Relaxed structures: Fm-3m Co(111) on Fm-3m Rb2SnCl6(111)

9 cells of Co(111) on 1 of Rb2SnCl6(111), with [01-1] along [10-1]; the film is strained by −4.6% and −4.6% in the plane and +5.1% along its normal. The learned potential PET-MAD placed the film on the substrate, for up to three pairs of terminations. DFT then relaxed up to 6 Å on each side of the interface, with the rest of the substrate held and the rest of the film rigid, and the same atoms of each slab alone.

The interface (Cl24Co54Rb8Sn4), relaxed in r2SCAN+rVV10:
90
Lattice="7.087 0 0 -3.5435 6.1376 0 0 0 48" pbc="T T F"
Cl 1.737 1.01 6.954
Cl 5.344 1.005 6.959
Cl 3.543 4.129 6.952
Rb 0 4.092 7.121
Sn 0.002 0 8.333
Cl -0.003 1.983 9.783
Cl -1.826 5.146 9.783
Cl 1.827 5.145 9.78
Rb 3.544 2.048 9.853
Rb 0 0 12.726
Cl 3.544 0.051 12.762
Cl 1.816 3.043 12.762
Cl 5.271 3.043 12.762
Sn 3.543 2.046 14.172
Cl 1.816 1.048 15.583
Cl 5.271 1.048 15.583
Cl 3.544 4.041 15.583
Rb 0 4.092 15.619
Rb 3.543 2.046 18.512
Cl 0 2.097 18.548
Cl -1.728 5.089 18.548
Cl 1.728 5.089 18.548
Sn 0 4.092 19.959
Rb 0 0 21.405
Cl -1.728 3.094 21.369
Cl 1.728 3.094 21.369
Cl 0 6.087 21.369
Rb 0.02 4.074 24.156
Cl 3.493 4.107 24.297
Cl 5.367 1.125 24.541
Cl 1.827 0.975 24.563
Sn 3.543 6.084 25.936
Rb 3.552 2.208 27.101
Cl 0.314 2.308 27.922
Cl 1.499 5.619 28.531
Cl -1.941 4.894 28.562
Co 0.399 2.178 30.251
Co 1.574 0.145 30.494
Co 6.29 0.136 30.504
Co 3.925 0.162 30.509
Co -0.78 4.199 30.528
Co 1.58 4.215 30.484
Co 3.929 4.177 30.51
Co 2.746 2.175 30.625
Co 5.119 2.174 30.619
Co 0.391 0.825 32.488
Co 5.113 0.803 32.54
Co -0.776 2.857 32.528
Co 1.549 2.858 32.54
Co -1.976 4.901 32.515
Co 0.388 4.905 32.516
Co 2.753 4.899 32.501
Co 2.747 0.802 32.584
Co 3.932 2.861 32.596
Co -0.795 1.491 34.617
Co 1.562 1.492 34.611
Co 3.928 1.49 34.633
Co -1.974 3.538 34.627
Co 0.384 3.539 34.632
Co 2.743 3.539 34.62
Co -3.161 5.586 34.603
Co -0.798 5.58 34.627
Co 1.567 5.58 34.617
Co 1.56 0.128 36.679
Co 3.922 0.128 36.679
Co 6.285 0.128 36.679
Co 0.379 2.174 36.679
Co 2.741 2.174 36.679
Co 5.104 2.174 36.679
Co -0.802 4.22 36.679
Co 1.56 4.22 36.679
Co 3.922 4.22 36.679
Co 0.379 0.81 38.803
Co 2.741 0.81 38.803
Co 5.104 0.81 38.803
Co -0.802 2.856 38.803
Co 1.56 2.856 38.803
Co 3.922 2.856 38.803
Co -1.984 4.902 38.803
Co 0.379 4.902 38.803
Co 2.741 4.902 38.803
Co -0.802 1.492 40.928
Co 1.56 1.492 40.928
Co 3.922 1.492 40.928
Co -1.984 3.538 40.928
Co 0.379 3.538 40.928
Co 2.741 3.538 40.928
Co -3.165 5.584 40.928
Co -0.802 5.584 40.928
Co 1.56 5.584 40.928

The strained slab of Fm-3m Co(111) alone (Co54), relaxed in r2SCAN+rVV10:
54
Lattice="7.087 0 0 -3.5435 6.1376 0 0 0 24" pbc="T T F"
Co 1.571 0.125 6.881
Co 3.933 0.125 6.881
Co 6.296 0.125 6.881
Co 0.39 2.171 6.881
Co 2.752 2.171 6.881
Co 5.115 2.171 6.881
Co -0.791 4.216 6.881
Co 1.571 4.216 6.881
Co 3.933 4.216 6.881
Co 0.388 0.807 8.905
Co 2.75 0.807 8.905
Co 5.113 0.807 8.905
Co -0.793 2.853 8.905
Co 1.569 2.853 8.905
Co 3.932 2.853 8.905
Co -1.974 4.899 8.905
Co 0.388 4.899 8.905
Co 2.75 4.899 8.905
Co -0.791 1.488 10.993
Co 1.572 1.488 10.993
Co 3.934 1.488 10.993
Co -1.972 3.534 10.993
Co 0.391 3.534 10.993
Co 2.753 3.534 10.993
Co -3.153 5.58 10.993
Co -0.791 5.58 10.993
Co 1.572 5.58 10.993
Co 1.568 0.126 13.062
Co 3.931 0.126 13.062
Co 6.293 0.126 13.062
Co 0.387 2.172 13.062
Co 2.75 2.172 13.062
Co 5.112 2.172 13.062
Co -0.794 4.218 13.062
Co 1.568 4.218 13.062
Co 3.931 4.218 13.062
Co 0.387 0.808 15.187
Co 2.75 0.808 15.187
Co 5.112 0.808 15.187
Co -0.794 2.854 15.187
Co 1.568 2.854 15.187
Co 3.931 2.854 15.187
Co -1.975 4.9 15.187
Co 0.387 4.9 15.187
Co 2.75 4.9 15.187
Co -0.794 1.49 17.311
Co 1.568 1.49 17.311
Co 3.931 1.49 17.311
Co -1.975 3.536 17.311
Co 0.387 3.536 17.311
Co 2.75 3.536 17.311
Co -3.156 5.582 17.311
Co -0.794 5.582 17.311
Co 1.568 5.582 17.311
